Relaxed structures: Pt(001) on HfO2(111) (baddeleyite structure)

The metal film is strained to fit the substrate, and the learned potential PET-MAD placed it. DFT then relaxed the substrate's upper half and the film's two nearest planes, with the rest of the film rigid.

The substrate's slab alone (24 Hf and 48 O atoms), relaxed in r2SCAN+rVV10:
72
Lattice="4.1654 6.7019 0 -10.3679 6.7019 0 0 0 26.3083" pbc="T T F"
O -3.96 3.54 5.5
O -7.062 10.242 5.5
O -1.061 2.864 5.762
O -6.254 5.406 5.832
O 1.013 5.406 5.832
O -4.162 9.566 5.762
O -2.455 6.222 6.023
O -5.556 12.924 6.023
Hf -4.305 5.239 6.432
Hf 2.962 5.24 6.432
Hf -0.739 4.831 6.505
Hf -3.841 11.533 6.505
Hf -2.942 2.302 6.684
Hf -6.043 9.004 6.684
Hf 0.366 1.568 6.77
Hf -2.735 8.27 6.77
O -4.638 7.376 7.08
O 2.629 7.376 7.08
O -7.951 8.268 7.152
O -0.684 8.268 7.152
O -2.656 4.088 7.614
O -5.757 10.79 7.614
O 0.294 3.426 7.744
O -2.807 10.128 7.744
O -7.76 5.786 8.302
O -0.493 5.786 8.302
O -4.828 5.121 8.471
O 2.439 5.121 8.471
O 0.431 0.906 8.705
O -2.671 7.608 8.705
O -6.028 8.54 8.887
O 1.239 8.54 8.887
Hf -4.538 7.081 9.336
Hf 2.729 7.081 9.336
Hf -7.93 7.572 9.251
Hf -0.664 7.572 9.251
Hf -6.686 4.411 9.484
Hf 0.58 4.411 9.484
Hf -3.291 3.911 9.625
Hf -6.392 10.613 9.625
O -8.248 9.639 9.939
O -0.981 9.639 9.939
O -1.277 3.876 10.133
O -4.378 10.578 10.133
O -6.395 6.367 10.354
O 0.872 6.367 10.354
O -3.463 5.709 10.532
O -6.565 12.411 10.532
O -1.146 1.36 11.09
O -4.248 8.062 11.09
O -8.567 7.399 11.213
O -1.3 7.399 11.213
O -3.259 3.23 11.7
O 0.701 4.105 11.739
O -6.36 9.932 11.7
O -2.4 10.807 11.739
Hf -1.201 3.216 12.067
Hf -8.269 9.178 12.145
Hf -1.002 9.178 12.145
Hf -4.302 9.918 12.067
Hf -3.21 6.659 12.324
Hf 4.056 6.659 12.324
Hf -6.906 6.244 12.393
Hf 0.361 6.244 12.393
O -1.483 5.262 12.806
O -4.584 11.964 12.806
O -4.96 6.079 13.001
O 2.307 6.079 13.001
O 0.22 1.923 13.073
O -2.882 8.625 13.073
O -7.25 7.942 13.326
O 0.017 7.942 13.326

The strained film alone (48 Pt atoms), relaxed in r2SCAN+rVV10:
48
Lattice="4.1654 6.7019 0 -10.3679 6.7019 0 0 0 26.3083" pbc="T T F"
Pt -2.23 3.759 15.714
Pt 0.539 4.317 15.714
Pt -5.686 5.993 15.714
Pt -2.917 6.551 15.714
Pt -0.147 7.11 15.714
Pt 2.622 7.668 15.714
Pt -9.142 8.227 15.714
Pt -6.373 8.785 15.714
Pt -3.603 9.344 15.714
Pt -0.834 9.902 15.714
Pt -7.059 11.578 15.714
Pt -4.29 12.136 15.714
Pt -0.501 2.643 17.539
Pt -3.957 4.877 17.539
Pt -1.188 5.435 17.539
Pt 1.581 5.994 17.539
Pt -7.413 7.111 17.539
Pt -4.644 7.669 17.539
Pt -1.875 8.228 17.539
Pt 0.895 8.786 17.539
Pt -8.1 9.903 17.539
Pt -5.331 10.462 17.539
Pt -2.561 11.02 17.539
Pt -6.017 13.254 17.539
Pt -2.228 3.762 19.382
Pt 0.542 4.321 19.382
Pt -5.684 5.996 19.382
Pt -2.914 6.555 19.382
Pt -0.145 7.113 19.382
Pt 2.624 7.672 19.382
Pt -9.14 8.23 19.382
Pt -6.37 8.789 19.382
Pt -3.601 9.347 19.382
Pt -0.832 9.906 19.382
Pt -7.057 11.581 19.382
Pt -4.287 12.14 19.382
Pt -0.5 2.645 21.345
Pt -3.955 4.879 21.345
Pt -1.186 5.438 21.345
Pt 1.583 5.996 21.345
Pt -7.411 7.113 21.345
Pt -4.642 7.672 21.345
Pt -1.873 8.23 21.345
Pt 0.897 8.789 21.345
Pt -8.098 9.906 21.345
Pt -5.329 10.464 21.345
Pt -2.559 11.023 21.345
Pt -6.015 13.257 21.345
